Relaxed point defects in PbTi2O5 (Pmmn)

Each is one defect in a periodic cell, named by the atoms that it adds and removes. Nearby atoms may have rearranged, and its site needn't be the most stable one. Unless it was free, the lattice is the bulk crystal's, which may come from another functional.

O in place of one Ti atom (O61Pb12Ti23, charge -1, atomic moments summing to 0.9 μB), loosely relaxed in r2SCAN:
96
Lattice="0 0 10.1426 11.2311 0 0 0 11.5858 0" pbc="T T T"
O 0.942 10.385 0.206
O 4.593 7.174 0.271
O 8.496 7.176 0.278
O 8.415 10.245 0.302
O 4.693 10.255 0.303
O 0.958 7.484 0.447
Pb 4.661 2.892 0.625
Pb 8.434 2.896 0.622
Pb 0.935 2.956 0.7
O 0.923 7.358 1.719
Ti 0.936 10.585 1.894
Ti 4.689 6.844 1.984
Ti 8.404 6.845 1.991
Ti 4.671 10.454 2.027
Ti 8.429 10.454 2.025
O 4.713 4.852 2.33
O 8.382 4.852 2.328
O 0.932 0.905 2.449
O 6.545 2.818 2.352
O 2.905 2.858 2.369
O 10.187 2.858 2.374
O 4.682 0.807 2.526
O 8.416 0.806 2.519
O 0.946 8.638 2.462
O 2.776 10.715 2.523
O 10.324 10.712 2.522
O 0.93 4.67 2.623
O 6.547 6.634 2.598
O 6.549 10.692 2.598
O 4.717 8.68 2.672
O 8.384 8.682 2.677
O 3.024 6.617 2.836
O 10.065 6.616 2.852
Ti 6.548 4.639 2.979
Ti 2.817 1.114 3.067
Ti 6.551 1.065 3.09
Ti 10.278 1.112 3.068
Ti 2.763 4.733 3.085
Ti 10.329 4.731 3.089
Pb 2.814 8.447 4.387
Pb 10.282 8.449 4.389
Pb 6.548 8.691 4.436
O 6.549 4.421 4.691
O 6.554 1.325 4.79
O 2.795 1.361 4.772
O 10.297 1.36 4.772
O 2.856 4.427 4.795
O 10.232 4.424 4.797
O 0.951 10.199 5.348
O 4.695 10.225 5.331
O 8.404 10.219 5.338
O 0.94 7.081 5.406
O 4.664 7.133 5.441
O 8.427 7.138 5.441
Pb 0.935 2.959 5.646
Pb 4.67 2.925 5.665
Pb 8.424 2.922 5.668
Ti 0.94 10.47 7.029
Ti 4.689 10.509 7.02
Ti 8.416 10.505 7.027
Ti 0.938 6.916 7.119
Ti 4.675 6.91 7.143
Ti 8.425 6.91 7.142
O 0.936 0.863 7.497
O 4.677 0.874 7.506
O 8.429 0.868 7.508
O 2.808 2.923 7.461
O 6.554 2.923 7.486
O 10.292 2.922 7.468
O 4.683 4.948 7.592
O 0.935 4.951 7.596
O 8.421 4.951 7.591
O 2.822 10.724 7.638
O 6.551 10.726 7.617
O 10.288 10.72 7.637
O 2.807 6.668 7.704
O 6.55 6.68 7.722
O 10.297 6.669 7.699
O 0.943 8.694 7.761
O 4.679 8.724 7.78
O 8.426 8.721 7.792
Ti 2.797 1.117 8.104
Ti 6.554 1.111 8.108
Ti 10.307 1.114 8.107
Ti 2.807 4.693 8.163
Ti 6.552 4.693 8.179
Ti 10.296 4.694 8.164
Pb 10.173 8.845 9.491
Pb 2.94 8.858 9.491
Pb 6.552 8.663 9.566
O 2.794 1.317 9.803
O 6.562 1.268 9.805
O 10.307 1.315 9.807
O 2.784 4.47 9.869
O 6.554 4.485 9.879
O 10.319 4.477 9.87

O in place of one Ti atom (O61Pb12Ti23, charge -3, atomic moments summing to 0.8 μB), loosely relaxed in r2SCAN:
96
Lattice="0 0 10.1426 11.2311 0 0 0 11.5858 0" pbc="T T T"
O 4.628 7.155 0.311
O 8.458 7.18 0.305
O 0.97 10.159 0.333
O 4.689 10.264 0.329
O 8.353 10.285 0.328
O 0.387 6.913 0.389
Pb 4.659 2.895 0.66
Pb 8.434 2.901 0.66
Pb 0.934 2.963 0.745
Ti 4.683 6.879 2.028
Ti 8.412 6.884 2.025
Ti 4.681 10.485 2.048
Ti 8.41 10.49 2.042
Ti 0.941 10.481 2.062
O 2.9 2.894 2.382
O 6.555 2.866 2.386
O 10.194 2.892 2.381
O 4.712 4.885 2.386
O 8.389 4.886 2.368
O 4.699 0.868 2.523
O 8.396 0.867 2.525
O 10.272 10.785 2.536
O 0.937 0.918 2.557
O 0.93 4.674 2.647
O 6.553 6.654 2.639
O 6.544 10.74 2.648
O 2.834 10.784 2.571
O 4.729 8.706 2.678
O 8.372 8.709 2.673
O 2.969 6.653 2.782
O 10.105 6.655 2.827
O 0.942 8.866 2.852
Ti 6.553 4.678 3.02
Ti 2.82 1.143 3.089
Ti 6.547 1.107 3.111
Ti 10.279 1.141 3.079
Ti 2.758 4.781 3.089
Ti 10.335 4.783 3.096
Pb 2.68 8.478 4.349
Pb 10.408 8.494 4.343
Pb 6.553 8.703 4.474
O 6.561 4.433 4.729
O 2.834 1.396 4.798
O 6.542 1.375 4.815
O 10.262 1.386 4.788
O 2.848 4.479 4.802
O 10.239 4.466 4.807
O 4.823 7.077 5.409
O 8.347 7.087 5.446
O 0.983 10.276 5.374
O 4.744 10.296 5.374
O 8.366 10.306 5.365
O 0.909 7.15 5.484
Pb 0.937 2.998 5.649
Pb 4.673 2.941 5.688
Pb 8.427 2.931 5.686
Ti 4.708 6.902 7.102
Ti 8.417 6.911 7.139
Ti 0.946 10.504 7.058
Ti 4.686 10.498 7.065
Ti 8.42 10.506 7.055
Ti 0.939 6.926 7.218
O 2.818 2.919 7.448
O 10.282 2.909 7.448
O 0.943 0.893 7.547
O 6.555 2.913 7.508
O 0.931 4.895 7.548
O 4.68 0.885 7.552
O 8.42 0.882 7.557
O 4.7 4.926 7.595
O 8.416 4.927 7.593
O 2.844 6.624 7.574
O 10.295 10.763 7.619
O 10.282 6.649 7.713
O 2.818 10.747 7.679
O 6.548 10.735 7.673
O 6.559 6.661 7.768
O 0.933 8.745 7.776
O 4.674 8.705 7.761
O 8.403 8.719 7.762
Ti 2.804 1.122 8.138
Ti 6.551 1.107 8.149
Ti 10.304 1.118 8.13
Ti 2.815 4.686 8.156
Ti 6.555 4.689 8.2
Ti 10.291 4.682 8.153
O 1.28 6.708 9.549
Pb 6.577 8.686 9.564
Pb 2.872 8.769 9.586
Pb 10.272 8.771 9.586
O 2.789 1.33 9.838
O 6.556 1.286 9.848
O 10.318 1.318 9.833
O 2.866 4.359 9.846
O 10.28 4.405 9.85
O 6.556 4.479 9.903

O in place of one Pb atom (O61Pb11Ti24, charge +2), loosely relaxed in r2SCAN:
96
Lattice="0 0 10.1426 11.2311 0 0 0 11.5858 0" pbc="T T T"
O 0.889 7.088 0.336
O 8.373 7.155 0.331
O 0.947 10.237 0.257
O 4.693 10.182 0.291
O 8.356 10.197 0.285
O 4.722 7.121 0.373
Pb 4.734 2.566 0.73
Pb 8.411 3.116 0.687
Ti 0.922 6.886 2.039
Ti 8.415 6.918 2.029
Ti 4.661 10.446 1.984
Ti 0.93 10.477 1.959
Ti 8.416 10.457 1.981
O 6.581 2.892 2.111
Ti 4.669 6.907 2.076
O 3.09 2.897 2.245
O 9.979 2.92 2.237
O 4.719 0.886 2.307
O 8.372 4.913 2.319
O 8.377 0.836 2.417
O 0.913 0.887 2.398
O 0.914 4.903 2.529
O 4.713 4.946 2.534
O 10.286 10.744 2.501
O 2.81 10.765 2.544
O 2.795 6.615 2.58
O 10.265 6.629 2.616
O 6.524 10.684 2.636
O 6.562 6.688 2.698
O 0.937 8.702 2.676
O 4.627 8.698 2.735
O 8.434 8.705 2.721
Ti 2.725 1.132 2.928
Ti 10.299 1.134 2.901
Ti 6.578 1.023 3
Ti 2.781 4.647 2.988
Ti 6.532 4.743 3.036
Ti 10.318 4.67 2.996
Pb 2.779 8.724 4.535
Pb 6.55 8.717 4.488
Pb 10.294 8.723 4.509
O 2.721 1.395 4.625
O 10.344 1.399 4.6
O 6.534 1.35 4.677
O 2.745 4.341 4.687
O 6.597 4.359 4.705
O 10.3 4.359 4.69
O 8.437 7.144 5.349
O 4.62 7.11 5.352
O 4.601 10.261 5.426
O 8.454 10.252 5.415
O 0.931 7.096 5.459
Pb 8.434 2.82 5.603
Pb 4.607 2.887 5.622
O 0.878 10.313 5.563
Pb 0.895 2.864 5.677
Ti 4.668 6.837 7.048
Ti 8.412 6.872 7.045
Ti 4.631 10.455 7.13
Ti 8.402 10.465 7.119
Ti 0.921 6.84 7.153
Ti 0.883 10.486 7.267
O 6.538 2.846 7.392
O 8.391 4.868 7.44
O 8.355 0.861 7.533
O 10.217 2.842 7.511
O 2.826 2.874 7.514
O 4.709 4.858 7.463
O 4.657 0.866 7.568
O 6.544 6.585 7.646
O 0.911 4.86 7.708
O 2.816 6.51 7.707
O 10.259 6.572 7.684
O 4.61 8.634 7.738
O 8.422 8.652 7.742
O 6.515 10.726 7.688
O 0.93 8.641 7.821
O 2.784 10.766 7.772
O 10.224 10.766 7.817
O 0.876 0.867 7.919
Ti 6.489 1.105 8.118
Ti 6.572 4.608 8.071
Ti 2.822 4.61 8.222
Ti 10.225 4.63 8.168
Ti 2.786 1.108 8.268
Ti 10.147 1.142 8.309
Pb 6.522 8.628 9.516
Pb 2.796 8.623 9.575
Pb 10.244 8.638 9.561
O 6.766 4.238 9.816
O 6.413 1.482 9.878
O 9.604 1.525 9.948
O 9.846 4.427 9.861
O 3.169 1.35 9.96
O 3.833 4.429 9.965
O 2.404 4.46 10.06

O in place of one Pb atom (O61Pb11Ti24, charge +4), loosely relaxed in r2SCAN:
96
Lattice="0 0 10.1426 11.2311 0 0 0 11.5858 0" pbc="T T T"
O 4.76 10.144 0.229
O 0.539 7.244 0.338
O 4.726 7.162 0.287
O 8.778 7.251 0.341
O 8.757 10.037 0.285
O 0.52 10.116 0.271
Pb 4.795 2.832 0.688
Pb 8.332 2.818 0.708
Ti 4.679 10.437 1.928
Ti 0.854 6.92 2.041
Ti 4.668 6.914 2
Ti 8.491 10.406 1.988
Ti 0.852 10.451 1.969
O 6.57 2.887 2.138
Ti 8.51 6.926 2.059
O 3.149 2.891 2.18
O 4.748 0.828 2.3
O 8.378 0.809 2.305
O 9.925 2.883 2.256
O 2.78 10.734 2.341
O 0.895 0.85 2.408
O 0.899 4.922 2.378
O 4.724 4.966 2.416
O 8.405 4.973 2.418
O 2.766 6.638 2.439
O 6.582 6.725 2.579
O 6.577 10.629 2.56
O 10.292 6.637 2.75
O 0.898 8.711 2.707
O 4.629 8.694 2.7
O 10.267 10.724 2.664
Ti 2.778 1.11 2.817
O 8.484 8.686 2.764
Ti 10.295 1.124 2.939
Ti 2.764 4.649 2.871
Ti 6.559 0.974 2.975
Ti 10.321 4.624 2.974
Ti 6.56 4.78 3.002
O 2.845 1.332 4.515
Pb 6.53 8.695 4.488
Pb 2.818 8.769 4.536
O 6.545 1.339 4.647
O 10.258 1.375 4.636
O 2.707 4.319 4.557
Pb 10.3 8.766 4.632
O 10.411 4.273 4.656
O 6.549 4.398 4.669
O 4.597 7.179 5.448
Pb 4.634 2.858 5.547
O 8.475 7.181 5.49
O 4.659 10.205 5.489
O 8.41 10.195 5.522
Pb 0.948 2.783 5.625
Pb 8.457 2.86 5.611
O 0.976 7.261 5.577
O 0.977 10.3 5.667
O 0.939 4.851 7.14
Ti 4.664 6.883 7.136
Ti 0.937 6.873 7.233
Ti 8.454 6.856 7.168
Ti 4.68 10.462 7.187
Ti 8.433 10.49 7.209
O 6.519 2.871 7.442
Ti 0.928 10.532 7.359
O 4.718 0.841 7.547
O 10.236 2.867 7.547
O 4.73 4.917 7.502
O 8.371 4.881 7.507
O 8.372 0.879 7.558
O 2.899 2.864 7.563
O 6.571 6.656 7.744
O 2.803 6.589 7.845
O 6.566 10.689 7.801
O 10.264 10.834 7.813
O 10.295 6.508 7.85
O 4.656 8.655 7.886
O 8.707 8.661 7.944
O 2.835 10.727 7.872
O 0.955 0.878 7.983
O 0.672 8.679 8.017
Ti 6.547 1.126 8.144
Ti 6.547 4.624 8.132
Ti 2.894 1.129 8.312
Ti 10.232 1.152 8.32
Ti 2.96 4.585 8.306
Ti 10.155 4.577 8.323
O 0.95 4.715 8.635
Pb 6.526 8.615 9.549
Pb 2.915 8.632 9.609
Pb 10.281 8.624 9.569
O 6.558 1.512 9.918
O 6.55 4.211 9.886
O 3.521 4.318 9.938
O 9.572 4.303 9.95
O 3.389 1.405 9.969
O 9.722 1.415 9.977

O in place of one Pb atom (O61Pb11Ti24, charge -2), loosely relaxed in r2SCAN:
96
Lattice="0 0 10.1426 11.2311 0 0 0 11.5858 0" pbc="T T T"
O 0.967 7.145 0.282
O 4.723 7.157 0.279
O 8.406 7.173 0.297
O 0.958 10.237 0.28
O 4.728 10.221 0.276
O 8.41 10.201 0.291
Pb 8.399 2.898 0.444
Pb 4.506 2.899 0.619
Ti 0.969 6.912 1.995
Ti 4.699 6.899 1.985
Ti 8.43 6.92 2.005
Ti 0.968 10.468 1.994
Ti 4.701 10.482 1.982
Ti 8.429 10.461 1.999
O 6.618 2.9 2.415
O 10.996 2.891 2.414
O 4.704 0.844 2.483
O 8.409 0.75 2.503
O 2.869 2.896 2.452
O 4.703 4.951 2.486
O 8.409 5.049 2.523
O 0.984 0.723 2.613
O 9.531 2.903 2.646
O 0.988 5.067 2.601
O 2.852 6.694 2.562
O 6.55 6.699 2.598
O 10.314 6.68 2.566
O 2.852 10.689 2.552
O 6.552 10.683 2.595
O 10.311 10.699 2.568
O 0.958 8.691 2.696
O 4.702 8.691 2.677
O 8.444 8.691 2.73
Ti 2.805 1.112 3.06
Ti 6.575 1.102 3.061
Ti 10.334 1.091 3.055
Ti 2.805 4.681 3.062
Ti 6.574 4.696 3.069
Ti 10.34 4.704 3.056
Pb 2.827 8.69 4.422
Pb 6.556 8.691 4.415
Pb 10.32 8.694 4.438
O 2.811 1.341 4.777
O 6.589 1.328 4.769
O 10.35 1.271 4.761
O 2.806 4.448 4.778
O 6.578 4.467 4.777
O 10.373 4.522 4.762
O 4.656 7.132 5.333
O 8.455 7.14 5.337
O 4.658 10.249 5.337
O 8.456 10.24 5.34
O 0.967 7.129 5.392
O 0.965 10.255 5.395
Pb 0.952 2.898 5.718
Pb 4.641 2.894 5.651
Pb 8.442 2.892 5.652
Ti 4.677 6.894 7.037
Ti 8.44 6.894 7.039
Ti 4.678 10.484 7.04
Ti 8.439 10.483 7.042
Ti 0.948 6.891 7.093
Ti 0.948 10.487 7.096
O 6.59 2.894 7.401
O 4.686 0.862 7.47
O 8.429 0.853 7.477
O 2.838 2.896 7.466
O 10.271 2.896 7.483
O 4.686 4.931 7.466
O 8.429 4.94 7.476
O 0.943 0.846 7.617
O 0.944 4.944 7.61
O 6.555 6.669 7.596
O 10.299 6.664 7.648
O 6.555 10.709 7.6
O 2.826 6.659 7.661
O 4.676 8.688 7.71
O 8.439 8.688 7.72
O 2.827 10.718 7.666
O 10.298 10.713 7.653
O 0.954 8.688 7.763
Ti 6.551 1.095 8.061
Ti 6.552 4.696 8.058
Ti 2.824 1.104 8.166
Ti 10.288 1.104 8.172
Ti 2.824 4.688 8.162
Ti 10.288 4.689 8.171
Pb 2.829 8.691 9.513
Pb 6.566 8.685 9.489
Pb 10.302 8.686 9.512
O 2.991 1.26 9.846
O 6.545 1.299 9.758
O 10.094 1.25 9.848
O 2.993 4.535 9.842
O 6.544 4.494 9.754
O 10.096 4.545 9.847

O in place of one Pb atom (O61Pb11Ti24, charge -4), loosely relaxed in r2SCAN:
96
Lattice="0 0 10.1426 11.2311 0 0 0 11.5858 0" pbc="T T T"
O 0.945 7.124 0.319
O 4.766 7.184 0.347
O 8.341 7.187 0.345
O 0.948 10.243 0.27
O 4.736 10.212 0.325
O 8.37 10.208 0.324
Pb 4.643 2.891 0.587
Pb 8.453 2.89 0.589
Ti 0.939 6.896 2.027
Ti 4.695 6.894 2.039
Ti 8.41 6.896 2.037
Ti 0.94 10.494 1.974
Ti 4.694 10.468 2.023
Ti 8.412 10.466 2.021
O 2.887 2.882 2.384
O 10.205 2.881 2.384
O 4.704 0.805 2.532
O 8.397 0.802 2.526
O 6.552 2.879 2.527
O 0.935 4.979 2.539
O 4.708 4.954 2.53
O 8.394 4.957 2.529
O 10.286 6.67 2.55
O 2.818 10.697 2.55
O 10.29 10.694 2.544
O 0.934 0.799 2.56
O 2.822 6.669 2.553
O 6.553 6.675 2.675
O 0.941 8.704 2.676
O 4.699 8.68 2.741
O 8.407 8.68 2.743
O 6.553 10.667 2.668
Ti 2.799 1.12 3.034
Ti 10.301 1.119 3.03
Ti 2.796 4.641 2.986
Ti 10.305 4.641 2.984
Ti 6.552 4.673 3.13
Ti 6.552 1.078 3.157
Pb 2.796 8.727 4.449
Pb 10.31 8.728 4.447
Pb 6.552 8.655 4.486
O 2.826 1.325 4.736
O 10.266 1.321 4.732
O 2.793 4.407 4.694
O 10.306 4.409 4.692
O 6.559 4.484 4.839
O 6.56 1.274 4.854
O 0.935 7.249 5.286
O 4.57 7.104 5.394
O 8.529 7.107 5.396
O 4.671 10.206 5.383
O 8.431 10.203 5.383
O 0.942 10.266 5.432
Pb 0.933 2.983 5.707
Pb 4.622 2.981 5.76
Pb 8.482 2.977 5.758
O 0.931 4.968 6.951
Ti 0.936 6.813 6.973
Ti 4.62 6.792 7.093
Ti 8.48 6.795 7.095
Ti 4.665 10.444 7.091
Ti 8.439 10.444 7.091
Ti 0.939 10.46 7.149
O 6.556 2.856 7.435
O 4.74 4.901 7.375
O 8.37 4.903 7.384
O 4.669 0.821 7.521
O 8.435 0.817 7.521
O 2.807 2.901 7.565
O 10.289 2.898 7.571
O 6.551 10.658 7.627
O 0.934 0.804 7.705
O 6.551 6.696 7.65
O 2.816 10.696 7.695
O 10.291 10.691 7.693
O 2.746 6.581 7.797
O 10.355 6.588 7.802
O 4.619 8.65 7.759
O 0.939 8.667 7.781
O 8.484 8.651 7.764
Ti 6.552 1.069 8.07
Ti 6.553 4.687 8.063
Ti 2.812 1.102 8.219
Ti 10.289 1.098 8.222
Ti 2.519 4.614 8.454
Ti 10.573 4.616 8.452
O 0.932 4.291 9.33
Pb 2.801 8.615 9.495
Pb 10.31 8.611 9.494
Pb 6.553 8.65 9.48
O 6.555 1.244 9.763
O 6.554 4.438 9.768
O 2.997 1.229 9.897
O 10.094 1.22 9.899
O 3.443 4.647 9.915
O 9.66 4.651 9.92

O in place of one Pb atom (O61Pb11Ti24, charge +1, atomic moments summing to 0.9 μB), loosely relaxed in r2SCAN:
96
Lattice="0 0 10.1426 11.2311 0 0 0 11.5858 0" pbc="T T T"
O 8.39 7.16 0.326
O 0.97 10.219 0.265
O 4.69 10.206 0.288
O 8.384 10.167 0.274
O 0.936 7.077 0.352
O 4.715 7.088 0.36
Pb 8.418 2.935 0.634
Pb 4.64 2.686 0.671
Ti 8.421 6.911 2.029
Ti 8.422 10.447 1.971
Ti 0.954 10.481 1.97
Ti 4.674 10.462 1.988
Ti 0.943 6.887 2.066
Ti 4.678 6.889 2.069
O 6.773 2.885 2.196
O 9.982 2.904 2.207
O 8.408 0.796 2.394
O 4.716 0.894 2.354
O 2.948 2.915 2.365
O 8.406 4.963 2.381
O 0.933 0.854 2.452
O 4.714 4.915 2.518
O 10.302 10.715 2.5
O 0.931 4.928 2.579
O 2.817 6.621 2.62
O 10.288 6.652 2.6
O 2.825 10.744 2.571
O 6.537 10.694 2.596
O 6.556 6.673 2.668
O 0.973 8.704 2.693
O 4.647 8.695 2.722
O 8.418 8.697 2.732
Ti 10.308 1.121 2.889
Ti 2.766 1.142 2.977
Ti 6.577 1.064 2.975
Ti 6.562 4.698 3.016
Ti 10.305 4.662 2.969
Ti 2.794 4.647 3.083
Pb 2.799 8.745 4.512
Pb 6.55 8.707 4.478
Pb 10.287 8.745 4.465
O 10.32 1.395 4.588
O 2.78 1.368 4.69
O 6.524 1.359 4.662
O 6.572 4.348 4.698
O 10.279 4.335 4.662
O 2.781 4.371 4.795
O 0.842 7.132 5.381
O 4.667 7.084 5.388
O 8.438 7.159 5.354
O 8.437 10.243 5.408
O 0.923 10.304 5.506
O 4.626 10.284 5.463
Pb 8.423 2.835 5.563
Pb 0.892 2.836 5.652
Pb 4.63 2.846 5.673
Ti 8.408 6.879 7.049
Ti 4.671 6.843 7.085
Ti 0.861 6.865 7.072
Ti 8.417 10.454 7.114
Ti 0.909 10.479 7.21
Ti 4.662 10.47 7.167
O 6.558 2.857 7.436
O 8.396 4.876 7.42
O 8.408 0.852 7.495
O 10.231 2.842 7.466
O 0.851 4.88 7.525
O 2.806 2.912 7.574
O 4.673 4.887 7.644
O 2.755 6.542 7.613
O 4.689 0.862 7.689
O 6.553 6.594 7.662
O 10.242 6.595 7.716
O 6.551 10.719 7.718
O 0.888 0.856 7.778
O 0.92 8.642 7.787
O 4.63 8.637 7.756
O 8.42 8.651 7.756
O 2.793 10.727 7.778
O 10.253 10.73 7.777
Ti 6.582 4.621 8.124
Ti 10.189 4.611 8.141
Ti 2.703 4.661 8.132
Ti 6.596 1.104 8.164
Ti 10.214 1.117 8.242
Ti 2.782 1.082 8.286
Pb 6.546 8.625 9.541
Pb 10.265 8.625 9.561
Pb 2.786 8.664 9.565
O 6.889 4.289 9.828
O 9.835 4.337 9.828
O 6.85 1.465 9.876
O 9.802 1.458 9.912
O 2.91 1.274 9.972
O 1.909 4.483 9.958
O 3.232 4.726 10.042

O in place of one Pb atom (O61Pb11Ti24, charge -1, atomic moments summing to 0.9 μB), loosely relaxed in r2SCAN:
96
Lattice="0 0 10.1426 11.2311 0 0 0 11.5858 0" pbc="T T T"
O 0.979 7.138 0.285
O 4.734 7.145 0.287
O 8.401 7.178 0.293
O 0.978 10.239 0.282
O 4.734 10.231 0.284
O 8.402 10.2 0.289
Pb 8.316 2.898 0.449
Pb 4.444 2.899 0.627
Ti 0.984 6.916 2
Ti 4.705 6.899 1.994
Ti 8.432 6.926 2.001
Ti 0.985 10.465 1.997
Ti 4.705 10.481 1.99
Ti 8.432 10.455 1.997
O 6.696 2.898 2.321
O 11.002 2.898 2.298
O 2.876 2.899 2.445
O 8.416 0.748 2.473
O 4.71 0.859 2.472
O 9.546 2.899 2.491
O 4.71 4.936 2.476
O 8.416 5.048 2.48
O 10.323 6.68 2.546
O 10.323 10.702 2.543
O 0.997 0.731 2.59
O 0.998 5.065 2.595
O 2.864 6.688 2.583
O 6.554 6.694 2.609
O 2.864 10.694 2.578
O 6.555 10.687 2.605
O 0.979 8.691 2.706
O 4.703 8.691 2.688
O 8.442 8.691 2.734
Ti 6.583 1.095 3.024
Ti 10.343 1.094 2.987
Ti 6.583 4.7 3.03
Ti 10.344 4.701 2.991
Ti 2.808 1.11 3.064
Ti 2.808 4.685 3.068
Pb 6.56 8.691 4.43
Pb 2.831 8.692 4.451
Pb 10.327 8.693 4.451
O 10.34 1.327 4.686
O 6.591 1.359 4.727
O 6.589 4.433 4.732
O 10.343 4.465 4.689
O 2.8 1.357 4.781
O 2.801 4.435 4.785
O 8.469 7.143 5.346
O 8.47 10.238 5.349
O 0.939 7.115 5.429
O 4.663 7.115 5.352
O 0.938 10.267 5.433
O 4.664 10.265 5.354
Pb 8.44 2.894 5.603
Pb 0.959 2.895 5.702
Pb 4.629 2.894 5.662
Ti 8.441 6.898 7.045
Ti 8.441 10.48 7.049
Ti 0.937 6.886 7.129
Ti 4.679 6.888 7.055
Ti 0.937 10.492 7.134
Ti 4.679 10.489 7.057
O 8.429 0.869 7.45
O 6.599 2.895 7.397
O 8.429 4.923 7.445
O 4.7 0.871 7.523
O 2.833 2.895 7.478
O 10.257 2.896 7.488
O 4.701 4.92 7.52
O 6.564 6.647 7.613
O 6.564 10.73 7.616
O 0.918 0.86 7.672
O 0.919 4.932 7.666
O 2.821 6.642 7.666
O 10.283 6.643 7.696
O 4.681 8.688 7.711
O 8.442 8.688 7.726
O 2.822 10.735 7.669
O 10.282 10.736 7.701
O 0.94 8.688 7.785
Ti 6.573 1.108 8.059
Ti 6.574 4.683 8.056
Ti 2.813 1.108 8.186
Ti 10.257 1.122 8.186
Ti 2.814 4.684 8.183
Ti 10.256 4.671 8.182
Pb 2.833 8.687 9.527
Pb 6.566 8.687 9.503
Pb 10.293 8.686 9.536
O 6.686 1.365 9.774
O 6.687 4.431 9.772
O 2.977 1.261 9.869
O 9.953 1.349 9.869
O 9.951 4.447 9.865
O 2.978 4.534 9.865

O in place of one Pb atom (O61Pb11Ti24, charge -3, atomic moments summing to 0.9 μB), loosely relaxed in r2SCAN:
96
Lattice="0 0 10.1426 11.2311 0 0 0 11.5858 0" pbc="T T T"
O 0.939 7.214 0.326
O 4.734 7.161 0.3
O 8.375 7.165 0.302
O 0.941 10.253 0.336
O 4.749 10.214 0.363
O 8.362 10.213 0.364
Pb 4.636 2.781 0.632
Pb 8.466 2.781 0.633
Ti 0.938 6.882 2.014
Ti 4.685 6.857 1.995
Ti 8.42 6.859 1.995
Ti 0.938 10.466 2.045
Ti 4.696 10.438 2.066
Ti 8.409 10.438 2.066
O 2.887 2.821 2.405
O 10.202 2.823 2.409
O 6.549 2.839 2.534
O 0.934 4.941 2.477
O 4.7 4.919 2.501
O 8.402 4.921 2.497
O 2.817 6.634 2.537
O 10.289 6.637 2.541
O 4.706 0.782 2.562
O 8.393 0.78 2.563
O 6.552 6.642 2.612
O 2.823 10.67 2.598
O 10.284 10.668 2.599
O 0.934 0.765 2.668
O 4.694 8.632 2.727
O 8.411 8.634 2.731
O 0.938 8.67 2.722
O 6.552 10.642 2.708
Ti 2.787 4.606 2.964
Ti 10.313 4.61 2.967
Ti 2.805 1.082 3.098
Ti 10.294 1.081 3.098
Ti 6.552 4.656 3.094
Ti 6.55 1.055 3.191
Pb 6.551 8.608 4.466
Pb 2.803 8.675 4.46
Pb 10.302 8.676 4.459
O 2.769 4.396 4.674
O 10.328 4.4 4.677
O 2.879 1.317 4.802
O 10.216 1.314 4.801
O 6.56 4.498 4.808
O 6.547 1.299 4.891
O 4.67 10.205 5.342
O 8.431 10.206 5.342
O 4.608 7.089 5.404
O 8.486 7.091 5.399
O 0.938 7.245 5.385
O 0.943 10.241 5.402
Pb 0.942 2.941 5.688
Pb 4.633 2.961 5.73
Pb 8.474 2.97 5.729
O 0.944 4.948 6.877
Ti 4.673 10.475 7.044
Ti 8.433 10.473 7.045
Ti 0.937 6.836 7.063
Ti 4.652 6.86 7.111
Ti 8.45 6.861 7.106
Ti 0.939 10.469 7.113
O 6.553 2.904 7.446
O 8.43 0.849 7.48
O 4.675 0.854 7.475
O 4.685 4.937 7.518
O 8.421 4.938 7.512
O 2.809 2.921 7.567
O 10.29 2.922 7.571
O 6.552 10.698 7.596
O 0.935 0.822 7.66
O 6.552 6.68 7.66
O 4.657 8.691 7.748
O 8.448 8.69 7.747
O 2.823 10.712 7.653
O 10.285 10.709 7.651
O 10.316 6.649 7.768
O 2.789 6.65 7.776
O 0.941 8.703 7.812
Ti 6.553 1.092 8.049
Ti 6.551 4.691 8.135
Ti 2.816 1.104 8.181
Ti 10.286 1.104 8.181
Ti 2.766 4.682 8.364
Ti 10.332 4.682 8.361
O 0.934 4.88 8.946
Pb 2.801 8.691 9.518
Pb 6.556 8.697 9.508
Pb 10.312 8.694 9.516
O 6.549 1.236 9.747
O 6.551 4.439 9.825
O 3.004 1.2 9.861
O 10.094 1.199 9.861
O 3.293 4.535 9.983
O 9.8 4.539 9.978
